Relaxed structures: P-1 Nb2Se9(010) on P63cm GdInO3(11-20)

2 cells of Nb2Se9(010) on 1 of GdInO3(11-20), with [101] along [1-100]; the film is strained by +1.2% and −3.9% in the plane and +1.6% along its normal. The learned potential PET-MAD placed the film on the substrate, for up to three pairs of terminations. DFT then relaxed up to 6 Å on each side of the interface, with the rest of the substrate held and the rest of the film rigid, and the same atoms of each slab alone.

The strained slab of P-1 Nb2Se9(010) alone (24 Nb and 108 Se atoms), relaxed in r2SCAN+rVV10:
132
Lattice="10.9525 0 0 0 12.2973 0 0 0 38.4" pbc="T T F"
Se 10.322 4.05 6.615
Se 4.844 10.195 6.616
Se 7.003 4.392 7.494
Se 1.525 10.539 7.494
Se 0.802 5.543 7.679
Se 6.278 11.687 7.68
Nb 9.307 5.632 8.29
Nb 3.83 11.778 8.289
Se 1.974 1.226 8.516
Se 7.451 7.376 8.518
Se 6.841 2.694 9.149
Se 4.379 1.835 9.178
Se 9.855 7.985 9.183
Se 1.366 8.842 9.151
Se 3.964 4.694 9.313
Se 9.44 10.843 9.313
Se 9.925 0.837 9.373
Se 4.449 6.986 9.374
Nb 6.455 5.264 9.913
Nb 0.979 11.412 9.913
Se 9.072 4.602 10.439
Se 3.595 10.75 10.439
Se 7.042 0.338 11.499
Se 1.566 6.486 11.499
Se 0.858 3.962 11.641
Se 6.335 10.111 11.642
Nb 4.151 5.904 11.694
Nb 9.627 12.053 11.694
Se 1.148 0.557 12.164
Se 6.624 6.706 12.164
Se 8.813 2.109 12.448
Se 6.202 4.419 12.437
Se 3.337 8.258 12.448
Se 0.726 10.568 12.437
Se 3.011 3.635 12.598
Se 8.487 9.783 12.598
Se 9.738 6.066 13.75
Se 4.262 12.215 13.75
Nb 1.303 5.314 13.872
Nb 6.779 11.462 13.872
Se 9.053 0.544 14.218
Se 3.577 6.693 14.218
Se 5.692 1.373 14.864
Se 0.215 7.521 14.864
Se 0.618 3.115 15.191
Se 6.094 9.264 15.191
Se 8.201 3.951 15.835
Se 2.725 10.099 15.835
Nb 10.473 5.326 16.183
Nb 4.997 11.475 16.183
Se 2.037 4.574 16.304
Se 7.513 10.723 16.304
Se 3.295 0.866 17.462
Se 8.771 7.014 17.462
Se 0.102 0.072 17.614
Se 8.455 2.388 17.605
Se 5.578 6.221 17.614
Se 2.978 8.537 17.605
Se 5.219 3.926 17.755
Se 10.695 10.074 17.755
Se 5.433 0.529 18.422
Nb 7.615 4.754 18.396
Se 10.909 6.678 18.422
Nb 2.139 10.903 18.396
Se 10.175 4.107 18.552
Se 4.699 10.256 18.552
Se 2.77 5.867 19.903
Se 8.246 12.015 19.903
Se 2.038 3.3 20.034
Se 7.514 9.449 20.034
Nb 5.33 5.226 20.056
Nb 10.806 11.374 20.056
Se 7.727 6.055 20.703
Se 2.251 12.203 20.703
Se 9.977 1.447 20.849
Se 7.367 3.757 20.837
Se 4.501 7.595 20.849
Se 1.89 9.906 20.837
Se 4.175 2.972 20.998
Se 9.651 9.121 20.998
Se 10.902 5.404 22.15
Se 5.426 11.552 22.15
Nb 2.467 4.651 22.273
Nb 7.943 10.8 22.273
Se 4.741 6.03 22.618
Se 10.217 12.179 22.618
Se 6.856 0.71 23.264
Se 1.38 6.859 23.264
Se 1.782 2.453 23.591
Se 7.258 8.601 23.591
Se 9.365 3.288 24.235
Se 3.889 9.437 24.235
Nb 0.685 4.663 24.583
Nb 6.161 10.812 24.583
Se 3.201 3.912 24.704
Se 8.677 10.06 24.704
Se 4.459 0.203 25.862
Se 9.935 6.352 25.862
Se 9.619 1.726 26.005
Se 6.742 5.558 26.014
Se 4.143 7.874 26.005
Se 1.266 11.707 26.014
Se 6.383 3.263 26.155
Se 0.907 9.412 26.155
Nb 8.788 4.094 26.774
Se 1.122 6.01 26.829
Nb 3.312 10.243 26.774
Se 6.598 12.159 26.829
Se 0.407 3.471 26.939
Se 5.883 9.62 26.939
Se 3.839 5.267 27.933
Se 9.315 11.415 27.933
Nb 6.512 4.611 28.482
Nb 1.036 10.76 28.482
Se 8.493 2.932 29.083
Se 3.017 9.08 29.083
Se 0.62 1.044 29.246
Se 8.984 5.22 29.154
Se 6.097 7.193 29.246
Se 3.508 11.369 29.154
Se 3.127 1.893 29.261
Se 8.603 8.041 29.261
Se 5.47 2.5 29.872
Se 10.946 8.649 29.872
Nb 3.632 4.276 30.099
Nb 9.108 10.425 30.099
Se 1.178 4.28 30.689
Se 6.654 10.428 30.689
Se 5.922 5.533 30.913
Se 0.446 11.682 30.913
Se 2.535 5.864 31.722
Se 8.011 12.013 31.722
